Relaxed point defects in TiGe (Fm-3m)

Each is one defect in a periodic cell, named by the atoms that it adds and removes. Nearby atoms may have rearranged, and its site needn't be the most stable one. Unless it was free, the lattice is the bulk crystal's, which may come from another functional.

One Ti vacancy (Ge27Ti26), relaxed in r2SCAN:
53
Lattice="-7.7616 0 7.7616 0 -7.7616 7.7616 15.5231 15.5231 -15.5231" pbc="T T T"
Ge 12.938 12.938 -12.938
Ti 10.346 10.346 -10.346
Ge 12.938 10.347 -10.347
Ge 10.347 12.938 -10.347
Ge 7.762 7.762 -7.762
Ti 10.379 7.762 -7.762
Ge 13.05 7.762 -7.762
Ge 10.346 10.346 -7.762
Ti 7.762 10.379 -7.762
Ge 7.762 13.05 -7.762
Ti 5.177 5.177 -5.177
Ge 7.762 5.177 -5.177
Ti 10.346 5.177 -5.177
Ge 5.177 7.762 -5.177
Ge 10.346 7.762 -5.177
Ti 5.177 10.346 -5.177
Ge 7.762 10.346 -5.177
Ti 10.346 10.346 -5.177
Ti 7.762 7.762 -5.144
Ge 2.585 2.585 -2.585
Ti 5.177 2.585 -2.585
Ge 7.762 2.585 -2.585
Ti 2.585 5.177 -2.585
Ge 5.176 5.176 -2.585
Ti 7.762 5.18 -2.581
Ge 2.585 7.762 -2.585
Ti 5.18 7.762 -2.581
Ge 7.762 7.762 -2.473
Ge 2.473 0 0
Ti 5.144 0 0
Ge 0 2.473 0
Ti 2.581 2.581 0
Ge 5.177 2.585 0
Ti 0 5.144 0
Ge 2.585 5.177 0
Ti 5.18 5.18 0
Ge 0 0 2.473
Ti 0 -2.581 2.581
Ge 2.585 -2.585 2.585
Ti -2.581 0 2.581
Ti 2.581 0 2.581
Ge -2.585 2.585 2.585
Ti 0 2.581 2.581
Ge 2.585 2.585 2.585
Ti 0 0 5.144
Ti 0 -5.18 5.18
Ti -2.585 -2.585 5.177
Ge 0 -2.585 5.177
Ti -5.18 0 5.18
Ge -2.585 0 5.177
Ti -2.581 -5.18 7.762
Ti -5.18 -2.581 7.762
Ge -2.585 -2.585 7.762

One Ge vacancy (Ge26Ti27), relaxed in r2SCAN:
53
Lattice="-7.7616 0 7.7616 0 -7.7616 7.7616 15.5231 15.5231 -15.5231" pbc="T T T"
Ti 12.926 12.926 -10.359
Ti 10.349 10.349 -10.299
Ti 10.349 7.764 -7.759
Ti 7.764 10.349 -7.759
Ge 10.349 10.349 -7.77
Ti 10.349 5.224 -5.174
Ti 7.764 7.764 -5.174
Ge 10.349 7.753 -5.174
Ti 5.224 10.349 -5.174
Ge 7.753 10.349 -5.174
Ge 2.587 2.587 -2.579
Ge 5.175 5.175 -2.586
Ti 7.771 5.164 -2.597
Ge 10.349 5.164 -2.598
Ti 5.164 7.771 -2.597
Ge 7.761 7.761 -2.586
Ge 5.164 10.349 -2.598
Ti 0.01 0.01 0.01
Ge 2.587 0.011 0.011
Ti 5.164 0.01 0.01
Ge 0.011 2.587 0.011
Ti 2.587 2.587 -0.05
Ge 5.164 2.587 0.011
Ti 0.01 5.164 0.01
Ge 2.587 5.164 0.011
Ti 5.164 5.164 0.01
Ge 7.761 5.175 -0.001
Ge 5.175 7.761 -0.001
Ge 2.587 -2.579 2.587
Ge 0.011 0.011 2.587
Ti 2.587 -0.05 2.587
Ge 5.164 0.011 2.587
Ge -2.579 2.587 2.587
Ti -0.05 2.587 2.587
Ge 0.011 5.164 2.587
Ge 5.164 5.164 2.587
Ge -0.001 -2.586 5.175
Ti 2.587 -2.589 5.172
Ge -2.586 -0.001 5.175
Ti 0.01 0.01 5.164
Ge 2.587 0.011 5.164
Ti -2.589 2.587 5.172
Ge 0.011 2.587 5.164
Ti -2.589 -5.174 7.764
Ti -5.174 -2.589 7.764
Ge -2.586 -2.586 7.761
Ge -0.001 -0.001 7.761
Ti -2.589 -7.759 10.349
Ti -5.174 -5.174 10.349
Ti -7.759 -2.589 10.349
Ti -2.589 -2.589 10.349
Ti -5.174 -7.759 12.934
Ti -7.759 -5.174 12.934
